Relaxed structures from a DFT study of these cases:
- tetrakis(dimethylamido)molybdenum adsorbed on a full inhibitor layer of (dimethylamino)trimethylsilane (bound by SiMe3(NMe2) + H* → SiC3H9* + C2H7N; 2.7 per nm²) on amorphous Al2O3 with 7.2 OH per nm²
- the reaction O-[C3H9Si]* + Mo(NMe2)4 → O-Mo(NMe2)3* + [C3H9Si]NMe2 (Mo(NMe2)4 = tetrakis(dimethylamido)molybdenum) at a full inhibitor layer of (dimethylamino)trimethylsilane (bound by SiMe3(NMe2) + H* → SiC3H9* + C2H7N; 2.7 per nm²) on amorphous Al2O3 with 7.2 OH per nm²
- the reaction O-H* + Mo(NMe2)4 → O-Mo(NMe2)3* + HNMe2 (Mo(NMe2)4 = tetrakis(dimethylamido)molybdenum) at a full inhibitor layer of (dimethylamino)trimethylsilane (bound by SiMe3(NMe2) + H* → SiC3H9* + C2H7N; 2.7 per nm²) on amorphous Al2O3 with 7.2 OH per nm²
- tetrakis(dimethylamido)molybdenum adsorbed on a full inhibitor layer of (dimethylamino)trimethylsilane (bound by SiMe3(NMe2) + H* → SiC3H9* + C2H7N; 2.7 per nm²), less one molecule per cell, on amorphous Al2O3 with 7.2 OH per nm²
- the reaction O-H* + Mo(NMe2)4 → O-Mo(NMe2)3* + HNMe2 (Mo(NMe2)4 = tetrakis(dimethylamido)molybdenum) at a full inhibitor layer of (dimethylamino)trimethylsilane (bound by SiMe3(NMe2) + H* → SiC3H9* + C2H7N; 2.7 per nm²), less one molecule per cell, on amorphous Al2O3 with 7.2 OH per nm²
- the reaction O-[C3H9Si]* + Mo(NMe2)4 → O-Mo(NMe2)3* + [C3H9Si]NMe2 (Mo(NMe2)4 = tetrakis(dimethylamido)molybdenum) at a full inhibitor layer of (dimethylamino)trimethylsilane (bound by SiMe3(NMe2) + H* → SiC3H9* + C2H7N; 2.7 per nm²), less one molecule per cell, on amorphous Al2O3 with 7.2 OH per nm²

They can include metastable forms and reference structures, such as a clean host or a free molecule. Learned potentials proposed many of the starting structures, and made any amorphous part.

A slab (Al36C17H62MoN4O61Si3, net moment 2 μB), relaxed in r2SCAN+rVV10 with the first 52 atoms held:
184
Lattice="10.3634 0 0 -0.0736 10.699 0 0 0 32.5" pbc="T T F"
H 0.559 4.656 6
H 9.607 0.713 6.199
H 5.632 10.403 6.731
O 0.467 5.129 6.829
O 9.748 10.666 6.761
H 9.216 6.821 7.071
O 5.081 10.394 7.52
H 5.85 3.325 7.611
H 1.074 0.032 7.696
O 8.667 6.339 7.703
O 9.895 2.857 7.856
O 7.309 9.059 7.923
O 7.394 1.112 8.008
O 5.21 2.731 8.013
O 2.407 3.369 8.13
Al 9.449 4.684 8.081
Al 1.776 5.05 8.104
O 2.843 6.349 8.106
Al 8.641 10.293 8.097
O 1.708 0.529 8.281
Al 1.059 2.227 8.485
Al 5.694 1.061 8.626
O 7.882 4.029 8.639
O 9.609 8.793 8.656
Al 8.473 2.212 8.85
Al 5.698 9.097 8.78
Al 8.071 7.672 8.858
O 3.776 9.044 9.201
Al 3.864 3.176 9.336
O 0.419 4.942 9.326
O 9.387 0.712 9.424
Al 3.141 7.388 9.432
O 4.031 1.361 9.509
O 6.329 7.542 9.528
Al 2.936 10.63 9.5
O 5.972 10.427 9.972
Al 6.879 4.149 10.114
O 0.801 2.328 10.245
O 5.134 4.168 10.174
Al 10.305 8.272 10.16
O 1.593 7.613 10.329
O 9.011 7.104 10.36
O 7.605 2.534 10.503
O 2.728 4.054 10.619
Al 0.226 0.58 10.739
O 4.096 6.629 10.674
Al 0.954 4.024 10.781
O 1.936 10.629 10.955
O 7.274 5.504 11.122
Al 5.875 6.843 11.183
O 9.971 9.604 11.252
Al 4.009 4.947 11.604
Al 8.888 5.915 11.697
Al 5.897 10.146 11.672
O 10.012 4.481 11.927
Al 8.019 1.819 12.091
Al 1.991 7.265 12.071
O 9.754 1.339 12.204
O 6.345 8.479 12.224
O 2.442 5.623 12.529
O 6.935 0.547 12.599
O 5.225 5.958 12.587
O 4.387 10.545 12.576
O 0.28 7.434 12.651
Al 2.557 10.351 12.703
O 4.558 3.579 12.796
Al 10.072 9.142 12.905
O 2.714 8.524 13.085
O 2.324 1.483 13.212
O 7.713 3.172 13.176
O 8.57 5.906 13.481
Al 0.547 1.332 13.553
O 0.831 10.298 13.552
Al 3.556 2.553 13.76
Al 6.085 3.31 13.844
Al 9.476 4.203 13.797
Al 7.055 8.604 13.943
O 8.8 8.591 13.907
Al 5.242 0.173 14.186
Al 2.174 5.368 14.257
Al 5.135 6.137 14.28
O 0.458 5.374 14.404
Al 9.92 6.972 14.368
O 5.05 1.898 14.528
O 10.336 2.661 14.515
O 2.579 3.687 14.76
O 3.477 6.47 14.787
O 6.469 7.163 14.751
O 6.042 4.732 14.888
Al 2.84 8.228 14.998
O 6.415 9.928 14.974
O 3.632 10.025 14.968
H 1.719 3.306 15.054
Al 7.61 5.718 15.114
O 1.016 7.873 15.167
O 8.571 4.247 15.411
H 0.73 10.254 15.745
O 8.108 1.368 15.817
O 8.862 6.825 15.882
H 3.511 10.263 15.901
Al 9.154 2.686 16.006
H 0.921 7.843 16.133
H 8.625 7.698 16.282
H 0.637 5.479 16.512
Al 7.303 10.667 16.517
H 4.693 3.864 16.681
O 3.072 8.143 16.736
H 2.983 2.136 16.804
C 0.793 10.554 16.788
H 0.797 0.942 16.877
O 8.492 9.421 16.902
H 5.536 6.234 17.1
H 2.046 4.636 17.186
H 6.252 7.862 17.174
H 1.766 10.243 17.176
O 10.065 2.887 17.446
C 1.159 5.229 17.432
H 5.19 1.606 17.5
H 6.179 3.662 17.637
C 5.09 3.614 17.67
C 5.623 7.145 17.702
Si 9.804 9.776 17.838
O 6.375 0.294 17.886
C 3.245 2.082 17.871
H 8.328 5.581 17.882
H 1.491 6.14 17.908
H 10.186 7.309 17.978
N 4.675 2.277 18.085
Si 3.912 7.8 18.094
H 2.93 1.118 18.262
H 2.671 2.851 18.383
Si 10.328 4.182 18.411
H 4.735 4.364 18.374
H 4.284 10.177 18.358
H 6.129 6.861 18.627
C 0.032 8.182 18.593
C 8.693 5.026 18.746
H 9.261 1.25 18.848
H 1.102 8.22 18.794
H 7.964 4.25 18.998
C 3.94 9.389 19.028
H 3.253 5.526 19.052
C 9.614 0.286 19.214
H 7.062 8.955 19.212
C 3.28 6.566 19.37
H 2.95 9.646 19.414
H 9.887 8.017 19.545
H 8.745 5.723 19.586
H 0.236 0.461 19.666
Mo 5.876 0.999 19.75
H 2.312 6.805 19.81
H 4.621 9.327 19.875
H 8.853 10.632 19.979
C 0.718 3.749 20.068
H 1.804 3.822 20.059
H 5.087 3.802 20.228
H 4.022 6.642 20.175
C 7.12 8.973 20.301
H 3.465 2.64 20.41
H 0.447 2.75 20.41
N 6.803 2.591 20.453
H 2.359 1.276 20.638
H 6.559 4.686 20.645
H 8.128 8.639 20.596
H 6.424 8.208 20.702
C 6.004 3.751 20.807
H 0.366 4.462 20.819
N 6.838 10.29 20.807
C 3.263 1.772 21.03
N 4.398 0.88 21.064
H 8.617 1.723 21.077
H 8.574 3.492 21.113
C 7.99 2.582 21.289
H 3.07 10.066 21.824
H 5.722 3.712 21.871
H 3.012 2.133 22.038
H 4.803 9.748 21.993
C 4.049 10.528 22.025
C 7.16 10.371 22.211
H 7.728 2.575 22.358
H 8.252 10.383 22.377
H 6.815 0.572 22.661
H 6.774 9.506 22.774
H 4.08 0.231 23.047

A slab (Al36C15H55MoN3O61Si3), relaxed in r2SCAN+rVV10 with the first 52 atoms held:
174
Lattice="10.3634 0 0 -0.0736 10.699 0 0 0 32.5" pbc="T T F"
H 0.559 4.656 6
H 9.607 0.713 6.199
H 5.632 10.403 6.731
O 0.467 5.129 6.829
O 9.748 10.666 6.761
H 9.216 6.821 7.071
O 5.081 10.394 7.52
H 5.85 3.325 7.611
H 1.074 0.032 7.696
O 8.667 6.339 7.703
O 9.895 2.857 7.856
O 7.309 9.059 7.923
O 7.394 1.112 8.008
O 5.21 2.731 8.013
O 2.407 3.369 8.13
Al 9.449 4.684 8.081
Al 1.776 5.05 8.104
O 2.843 6.349 8.106
Al 8.641 10.293 8.097
O 1.708 0.529 8.281
Al 1.059 2.227 8.485
Al 5.694 1.061 8.626
O 7.882 4.029 8.639
O 9.609 8.793 8.656
Al 8.473 2.212 8.85
Al 5.698 9.097 8.78
Al 8.071 7.672 8.858
O 3.776 9.044 9.201
Al 3.864 3.176 9.336
O 0.419 4.942 9.326
O 9.387 0.712 9.424
Al 3.141 7.388 9.432
O 4.031 1.361 9.509
O 6.329 7.542 9.528
Al 2.936 10.63 9.5
O 5.972 10.427 9.972
Al 6.879 4.149 10.114
O 0.801 2.328 10.245
O 5.134 4.168 10.174
Al 10.305 8.272 10.16
O 1.593 7.613 10.329
O 9.011 7.104 10.36
O 7.605 2.534 10.503
O 2.728 4.054 10.619
Al 0.226 0.58 10.739
O 4.096 6.629 10.674
Al 0.954 4.024 10.781
O 1.936 10.629 10.955
O 7.274 5.504 11.122
Al 5.875 6.843 11.183
O 9.971 9.604 11.252
Al 4.009 4.947 11.604
Al 8.887 5.911 11.693
Al 5.905 10.148 11.673
O 10.012 4.48 11.926
Al 8.032 1.821 12.083
Al 1.994 7.268 12.075
O 9.771 1.348 12.206
O 6.339 8.462 12.2
O 2.444 5.623 12.53
O 6.982 0.531 12.555
O 5.227 5.955 12.594
O 4.386 10.53 12.59
O 0.285 7.443 12.655
Al 2.549 10.348 12.696
O 4.555 3.582 12.806
Al 10.069 9.15 12.908
O 2.711 8.528 13.1
O 2.335 1.473 13.221
O 7.718 3.168 13.181
O 8.568 5.901 13.479
Al 0.554 1.333 13.556
O 0.826 10.298 13.582
Al 3.56 2.552 13.773
Al 6.086 3.297 13.849
Al 9.482 4.204 13.79
Al 7.049 8.56 13.896
O 8.794 8.581 13.898
Al 5.176 0.143 14.219
Al 2.176 5.358 14.257
Al 5.131 6.11 14.292
O 0.46 5.378 14.396
Al 9.922 6.974 14.36
O 5.058 1.88 14.515
O 0.007 2.675 14.516
O 2.587 3.682 14.782
O 3.474 6.461 14.794
O 6.465 7.143 14.756
O 6.035 4.707 14.921
O 6.415 9.905 14.886
Al 2.842 8.218 15.017
O 3.631 10.008 15.028
H 1.724 3.298 15.063
Al 7.612 5.701 15.121
O 1.016 7.878 15.182
O 8.583 4.234 15.411
O 8.221 1.306 15.755
O 8.862 6.828 15.869
Al 9.187 2.677 15.993
H 0.675 10.237 16.01
H 3.603 10.18 15.985
H 0.917 7.819 16.145
H 8.608 7.701 16.259
Al 7.301 10.635 16.35
H 0.489 5.526 16.492
O 3.112 8.135 16.753
O 8.414 9.371 16.879
H 1.942 4.748 17.141
C 0.72 10.48 17.074
H 0.785 0.868 17.192
H 6.242 8.018 17.171
H 3.018 2.164 17.302
H 5.78 6.307 17.347
C 1.036 5.302 17.4
O 10.046 2.879 17.47
H 4.586 2.985 17.467
H 1.661 10.095 17.471
O 6.194 0.308 17.57
H 8.417 5.811 17.814
C 5.711 7.305 17.797
H 1.343 6.229 17.869
C 3.704 2.65 18.019
Si 9.589 9.766 17.966
Si 3.923 7.747 18.119
H 10.181 7.367 18.344
H 3.171 3.527 18.408
Si 10.239 4.226 18.384
H 7.791 4.327 18.566
C 8.587 5.076 18.597
H 8.765 1.282 18.701
H 3.962 10.13 18.709
H 3.341 5.36 18.775
H 6.238 7.243 18.754
C 10.01 8.248 18.959
N 4.071 1.723 19.065
C 9.039 0.34 19.178
H 2.038 1.113 19.228
H 5.215 4.192 19.19
C 3.325 6.352 19.218
C 3.715 9.202 19.223
Mo 5.898 1.115 19.288
H 2.661 9.261 19.507
H 8.514 5.6 19.551
H 9.172 8.011 19.621
H 0.53 8.408 19.582
H 2.338 6.521 19.651
H 8.117 10.635 19.742
H 9.825 0.574 19.903
C 2.907 1.356 19.856
N 6.629 2.82 19.943
H 4.041 6.349 20.047
C 0.58 3.881 20.082
H 1.668 3.911 20.08
C 5.784 3.998 20.093
H 4.299 9.145 20.14
H 6.396 4.886 20.291
H 3.125 0.509 20.495
H 2.617 2.196 20.496
H 0.264 2.92 20.49
H 6.821 9.303 20.57
H 0.24 4.662 20.769
H 8.289 1.959 20.929
H 8.285 3.726 20.898
H 5.077 3.898 20.931
C 7.651 2.837 20.981
N 5.797 0.32 21.084
C 6.391 9.785 21.45
H 5.683 9.07 21.897
H 4.652 1.829 21.992
H 7.185 2.858 21.978
C 5.068 0.848 22.224
H 7.188 9.951 22.191
H 4.239 0.185 22.519
H 5.724 0.949 23.1

A slab (Al36C9H38O61Si3), relaxed in r2SCAN+rVV10 with the first 52 atoms held:
147
Lattice="10.3634 0 0 -0.0736 10.699 0 0 0 27.5" pbc="T T F"
H 0.559 4.656 6
H 9.607 0.713 6.199
H 5.632 10.403 6.731
O 0.467 5.129 6.829
O 9.748 10.666 6.761
H 9.216 6.821 7.071
O 5.081 10.394 7.52
H 5.85 3.325 7.611
H 1.074 0.032 7.696
O 8.667 6.339 7.703
O 9.895 2.857 7.856
O 7.309 9.059 7.923
O 7.394 1.112 8.008
O 5.21 2.731 8.013
O 2.407 3.369 8.13
Al 9.449 4.684 8.081
Al 1.776 5.05 8.104
O 2.843 6.349 8.106
Al 8.641 10.293 8.097
O 1.708 0.529 8.281
Al 1.059 2.227 8.485
Al 5.694 1.061 8.626
O 7.882 4.029 8.639
O 9.609 8.793 8.656
Al 8.473 2.212 8.85
Al 5.698 9.097 8.78
Al 8.071 7.672 8.858
O 3.776 9.044 9.201
Al 3.864 3.176 9.336
O 0.419 4.942 9.326
O 9.387 0.712 9.424
Al 3.141 7.388 9.432
O 4.031 1.361 9.509
O 6.329 7.542 9.528
Al 2.936 10.63 9.5
O 5.972 10.427 9.972
Al 6.879 4.149 10.114
O 0.801 2.328 10.245
O 5.134 4.168 10.174
Al 10.305 8.272 10.16
O 1.593 7.613 10.329
O 9.011 7.104 10.36
O 7.605 2.534 10.503
O 2.728 4.054 10.619
Al 0.226 0.58 10.739
O 4.096 6.629 10.674
Al 0.954 4.024 10.781
O 1.936 10.629 10.955
O 7.274 5.504 11.122
Al 5.875 6.843 11.183
O 9.971 9.604 11.252
Al 4.009 4.947 11.604
Al 5.878 10.122 11.641
Al 8.892 5.923 11.706
O 10.068 4.55 11.96
Al 8.007 1.814 12.09
Al 1.991 7.288 12.084
O 9.729 1.315 12.204
O 6.368 8.451 12.185
O 4.377 10.533 12.506
O 6.874 0.554 12.579
O 2.469 5.656 12.551
O 5.236 5.967 12.614
O 0.285 7.448 12.684
Al 2.538 10.391 12.702
O 4.498 3.593 12.799
Al 10.086 9.146 12.902
O 2.744 8.532 13.088
O 7.611 3.115 13.18
O 2.29 1.439 13.299
O 8.628 5.93 13.513
O 0.878 10.236 13.537
Al 0.358 1.219 13.725
Al 3.5 2.549 13.783
Al 6.014 3.331 13.807
Al 9.699 4.342 13.837
Al 7.068 8.515 13.861
Al 5.329 0.23 14.045
O 8.816 8.622 13.969
Al 2.258 5.405 14.282
Al 5.147 6.141 14.315
O 0.214 2.879 14.391
O 5.046 1.909 14.496
O 0.556 5.525 14.54
Al 9.963 7.055 14.46
H 1.609 3.344 14.8
O 2.57 3.724 14.763
O 6.505 7.146 14.782
O 6.581 9.98 14.779
O 9.384 0.832 14.931
O 6.041 4.717 14.923
O 3.506 6.546 14.853
O 3.821 10.021 14.921
Al 2.855 8.325 14.971
Al 7.652 5.626 15.098
O 1.007 8.044 15.215
O 8.651 4.16 15.362
Al 7.986 10.665 15.682
Al 9.21 2.504 15.782
O 8.858 6.765 15.944
H 3.767 10.222 15.869
H 0.891 8.202 16.163
H 2.302 1.542 16.328
O 7.566 1.62 16.269
H 8.529 7.603 16.32
O 3.066 8.421 16.729
H 1.183 5.068 16.843
O 8.311 9.484 16.894
H 7.014 1.851 17.018
H 5.897 6.888 17.104
C 2.519 1.882 17.347
H 3.453 2.452 17.317
O 10.073 2.455 17.271
H 4.55 5.764 17.377
H 5.815 9.701 17.606
H 0.652 10.404 17.553
C 5.087 6.622 17.788
C 1.36 4.723 17.864
H 2.682 0.986 17.951
Si 1.069 2.882 18.04
Si 3.965 8.107 18.044
H 0.853 8.724 18.082
H 2.368 5.015 18.167
C 0.378 9.678 18.323
C 5.057 9.589 18.386
Si 8.888 9.552 18.437
H 4.473 10.512 18.446
H 0.651 5.264 18.498
H 5.543 6.309 18.731
H 8.765 7.099 18.749
H 8.744 1.262 18.91
H 7.223 0.426 19.3
C 8.312 0.354 19.338
C 8.41 7.971 19.305
H 5.583 9.479 19.337
H 0.825 10.009 19.263
H 2.11 7.108 19.403
H 7.328 7.877 19.415
C 2.944 7.79 19.579
C 0.929 2.513 19.867
H 2.541 8.714 19.996
H 0.785 1.448 20.058
H 0.083 3.046 20.309
H 3.584 7.339 20.342
H 8.855 7.929 20.304
H 8.601 0.317 20.393
H 1.832 2.827 20.396

A slab (Al36C17H62MoN4O61Si3), relaxed in r2SCAN+rVV10 with the first 52 atoms held:
184
Lattice="10.3634 0 0 -0.0736 10.699 0 0 0 32.5" pbc="T T F"
H 0.559 4.656 6
H 9.607 0.713 6.199
H 5.632 10.403 6.731
O 0.467 5.129 6.829
O 9.748 10.666 6.761
H 9.216 6.821 7.071
O 5.081 10.394 7.52
H 5.85 3.325 7.611
H 1.074 0.032 7.696
O 8.667 6.339 7.703
O 9.895 2.857 7.856
O 7.309 9.059 7.923
O 7.394 1.112 8.008
O 5.21 2.731 8.013
O 2.407 3.369 8.13
Al 9.449 4.684 8.081
Al 1.776 5.05 8.104
O 2.843 6.349 8.106
Al 8.641 10.293 8.097
O 1.708 0.529 8.281
Al 1.059 2.227 8.485
Al 5.694 1.061 8.626
O 7.882 4.029 8.639
O 9.609 8.793 8.656
Al 8.473 2.212 8.85
Al 5.698 9.097 8.78
Al 8.071 7.672 8.858
O 3.776 9.044 9.201
Al 3.864 3.176 9.336
O 0.419 4.942 9.326
O 9.387 0.712 9.424
Al 3.141 7.388 9.432
O 4.031 1.361 9.509
O 6.329 7.542 9.528
Al 2.936 10.63 9.5
O 5.972 10.427 9.972
Al 6.879 4.149 10.114
O 0.801 2.328 10.245
O 5.134 4.168 10.174
Al 10.305 8.272 10.16
O 1.593 7.613 10.329
O 9.011 7.104 10.36
O 7.605 2.534 10.503
O 2.728 4.054 10.619
Al 0.226 0.58 10.739
O 4.096 6.629 10.674
Al 0.954 4.024 10.781
O 1.936 10.629 10.955
O 7.274 5.504 11.122
Al 5.875 6.843 11.183
O 9.971 9.604 11.252
Al 4.009 4.947 11.604
Al 5.876 10.122 11.638
Al 8.896 5.913 11.703
O 10.053 4.519 11.953
Al 8.015 1.818 12.092
Al 1.991 7.28 12.074
O 9.73 1.303 12.248
O 6.371 8.46 12.195
O 2.474 5.658 12.547
O 4.379 10.54 12.494
O 6.862 0.569 12.578
O 5.235 5.971 12.612
O 0.273 7.43 12.653
Al 2.537 10.397 12.694
O 4.531 3.579 12.76
Al 10.099 9.137 12.901
O 2.731 8.536 13.068
O 7.645 3.127 13.185
O 2.295 1.429 13.282
O 8.606 5.898 13.505
O 0.873 10.233 13.567
Al 3.512 2.547 13.732
Al 0.356 1.216 13.794
Al 6.028 3.335 13.791
Al 9.654 4.278 13.84
Al 7.078 8.523 13.872
Al 5.372 0.238 14.022
O 8.826 8.602 13.954
Al 2.239 5.398 14.278
Al 5.142 6.151 14.311
Al 9.949 7.015 14.413
O 5.058 1.912 14.476
O 0.254 2.882 14.46
O 0.528 5.488 14.492
H 1.566 3.323 14.711
O 2.572 3.713 14.689
O 6.497 7.153 14.784
O 6.635 10.011 14.789
O 6.032 4.718 14.911
O 3.499 6.546 14.851
Al 2.848 8.322 14.943
O 3.89 9.976 14.889
O 9.451 0.873 15.114
Al 7.642 5.612 15.098
O 1.013 7.978 15.173
O 8.631 4.136 15.388
H 3.844 10.175 15.836
Al 8.014 10.664 15.76
H 2.799 1.397 15.932
O 8.848 6.744 15.91
Al 9.216 2.558 16.03
H 0.903 8.009 16.135
H 8.518 7.599 16.248
H 1.098 1.195 16.388
O 7.588 1.584 16.415
H 0.937 4.632 16.544
H 4.46 3.512 16.65
O 3.025 8.457 16.711
C 2.096 1.392 16.766
O 8.319 9.365 16.874
H 7.006 1.817 17.143
H 2.415 5.376 17.211
H 6.097 7.225 17.192
H 4.761 6.064 17.321
H 2.37 0.523 17.371
C 1.627 4.632 17.382
H 5.879 9.944 17.468
O 9.917 2.747 17.622
C 4.199 3.185 17.659
H 4.445 0.121 17.812
H 4.746 2.263 17.85
Si 2.348 2.956 17.777
H 6.766 4.019 17.784
C 5.235 6.928 17.793
H 10.289 7.018 17.789
H 0.995 8.463 17.76
Si 4.034 8.351 17.977
H 0.13 0.429 18.141
C 4.989 9.965 18.101
H 1.019 4.955 18.226
C 0.129 7.993 18.235
H 4.567 3.943 18.348
Si 9.039 9.14 18.335
H 7.97 4.96 18.674
H 6.301 1.532 18.784
C 7.196 4.2 18.784
H 5.6 6.608 18.77
C 9.823 0.047 18.908
H 9.025 0.787 19.084
H 5.317 10.16 19.124
H 0.451 7.815 19.26
H 1.926 0.502 19.357
N 7.753 2.999 19.365
H 6.382 4.612 19.4
H 7.633 7.379 19.352
N 1.944 2.619 19.497
Mo 9.7 2.875 19.579
H 2.614 7.163 19.646
C 3.16 8.107 19.613
C 7.877 8.414 19.6
C 6.748 2.021 19.666
H 6.943 8.964 19.716
H -0.058 10.592 19.83
H 2.625 4.591 19.922
H 0.985 5.671 19.911
H 2.462 8.909 19.859
H 3.445 1.172 19.966
C 2.352 1.285 19.972
H 5.902 2.476 20.205
H 7.152 1.23 20.293
C 2.666 3.59 20.346
H 3.723 3.313 20.44
H 3.92 8.077 20.4
N 9.636 4.603 20.519
H 8.382 8.404 20.571
C 0.263 5.639 20.718
H 10.137 6.619 20.772
H 2.002 1.137 20.996
H 8.538 0.258 21.092
H 2.24 3.619 21.347
H 8.088 5.844 21.275
N 9.749 1.969 21.41
H 7.798 4.09 21.43
C 8.553 4.868 21.471
H 0.81 5.516 21.668
C 9.144 0.734 21.857
H 9.827 10.693 22.178
H 0.531 3.487 22.313
C 0.171 2.482 22.515
H 8.954 4.904 22.494
H 8.5 0.912 22.733
H 1.043 1.848 22.758
H 9.927 2.522 23.432

A slab (Al36C12H47MoN3O61Si2), relaxed in r2SCAN+rVV10 with the first 52 atoms held:
162
Lattice="10.3634 0 0 -0.0736 10.699 0 0 0 32.5" pbc="T T F"
H 0.559 4.656 6
H 9.607 0.713 6.199
H 5.632 10.403 6.731
O 0.467 5.129 6.829
O 9.748 10.666 6.761
H 9.216 6.821 7.071
O 5.081 10.394 7.52
H 5.85 3.325 7.611
H 1.074 0.032 7.696
O 8.667 6.339 7.703
O 9.895 2.857 7.856
O 7.309 9.059 7.923
O 7.394 1.112 8.008
O 5.21 2.731 8.013
O 2.407 3.369 8.13
Al 9.449 4.684 8.081
Al 1.776 5.05 8.104
O 2.843 6.349 8.106
Al 8.641 10.293 8.097
O 1.708 0.529 8.281
Al 1.059 2.227 8.485
Al 5.694 1.061 8.626
O 7.882 4.029 8.639
O 9.609 8.793 8.656
Al 8.473 2.212 8.85
Al 5.698 9.097 8.78
Al 8.071 7.672 8.858
O 3.776 9.044 9.201
Al 3.864 3.176 9.336
O 0.419 4.942 9.326
O 9.387 0.712 9.424
Al 3.141 7.388 9.432
O 4.031 1.361 9.509
O 6.329 7.542 9.528
Al 2.936 10.63 9.5
O 5.972 10.427 9.972
Al 6.879 4.149 10.114
O 0.801 2.328 10.245
O 5.134 4.168 10.174
Al 10.305 8.272 10.16
O 1.593 7.613 10.329
O 9.011 7.104 10.36
O 7.605 2.534 10.503
O 2.728 4.054 10.619
Al 0.226 0.58 10.739
O 4.096 6.629 10.674
Al 0.954 4.024 10.781
O 1.936 10.629 10.955
O 7.274 5.504 11.122
Al 5.875 6.843 11.183
O 9.971 9.604 11.252
Al 4.009 4.947 11.604
Al 5.883 10.115 11.633
Al 8.891 5.924 11.704
O 10.071 4.554 11.962
Al 7.999 1.818 12.093
Al 1.997 7.282 12.085
O 9.721 1.316 12.199
O 6.374 8.448 12.18
O 4.38 10.543 12.468
O 6.864 0.553 12.585
O 2.475 5.652 12.569
O 5.238 5.972 12.617
O 0.292 7.453 12.691
Al 2.55 10.399 12.708
O 4.482 3.611 12.812
Al 10.095 9.152 12.903
O 2.753 8.527 13.08
O 7.587 3.115 13.178
O 2.279 1.46 13.282
O 8.635 5.94 13.511
O 0.887 10.244 13.537
Al 0.36 1.229 13.714
Al 3.485 2.561 13.788
Al 6 3.344 13.817
Al 9.714 4.358 13.841
Al 7.071 8.512 13.855
Al 5.346 0.251 14.002
O 8.818 8.632 13.965
Al 2.265 5.407 14.305
Al 5.143 6.152 14.319
O 0.204 2.883 14.385
O 5.033 1.916 14.489
Al 9.969 7.063 14.459
O 0.564 5.531 14.556
O 2.574 3.721 14.814
O 6.507 7.148 14.781
O 6.564 9.97 14.771
O 3.766 10.088 14.833
O 9.379 0.833 14.914
H 1.617 3.349 14.863
O 6.032 4.727 14.936
O 3.508 6.56 14.874
Al 2.857 8.35 14.96
Al 7.65 5.638 15.094
O 1.016 8.048 15.22
O 8.642 4.169 15.346
H 3.659 10.378 15.75
Al 7.985 10.655 15.66
Al 9.19 2.503 15.752
O 8.864 6.771 15.94
O 7.534 1.615 16.216
H 0.893 8.203 16.167
H 8.548 7.608 16.335
O 3.093 8.51 16.706
O 8.357 9.475 16.866
H 6.97 1.849 16.955
H 1.163 5.569 17.06
H 5.472 10.687 17.065
H 0.589 0.26 17.195
H 6.253 7.896 17.156
O 10.023 2.463 17.264
H 3.952 0.592 17.576
H 5.2 6.619 17.804
H 1.169 9.409 17.774
C 4.691 10.597 17.824
H 8.387 5.245 17.917
C 5.542 7.65 17.945
C 1.524 5.903 18.037
Si 4.082 8.813 17.958
C 0.493 10.233 18.011
H 6.888 4.311 18.137
H 2.619 5.767 18.076
H 1.349 6.987 18.116
Si 9.112 9.661 18.327
H 2.605 2.872 18.606
C 7.732 4.788 18.668
H 9.554 7.203 18.715
H 5.186 0.249 18.769
Mo 10.259 3.487 18.815
H 0.966 0.046 18.887
H 6.072 7.691 18.9
H 8.231 1.179 18.959
N 0.842 5.177 19.074
H 7.318 5.601 19.277
C 9.134 8.051 19.261
C 8.241 0.173 19.381
H 2.795 1.334 19.463
N 8.474 3.833 19.478
H 7.14 10.531 19.532
C 2.444 2.37 19.567
H 8.135 7.768 19.597
C 3.271 8.627 19.632
H 2.347 9.194 19.746
N 1.037 2.415 19.942
H 3.057 7.581 19.855
H 6.768 2.812 20.206
H 9.744 8.193 20.158
H 3.082 2.862 20.315
H 8.708 0.245 20.366
C 1.186 5.611 20.414
H 3.975 8.981 20.392
C 7.669 3.334 20.567
H 2.254 5.453 20.627
H 0.973 6.677 20.56
H 1.048 0.616 21.059
C 0.796 1.684 21.163
H 8.241 2.633 21.171
H 7.328 4.157 21.213
H 0.609 5.049 21.153
H 10.112 1.763 21.447
H 1.41 2.077 21.989
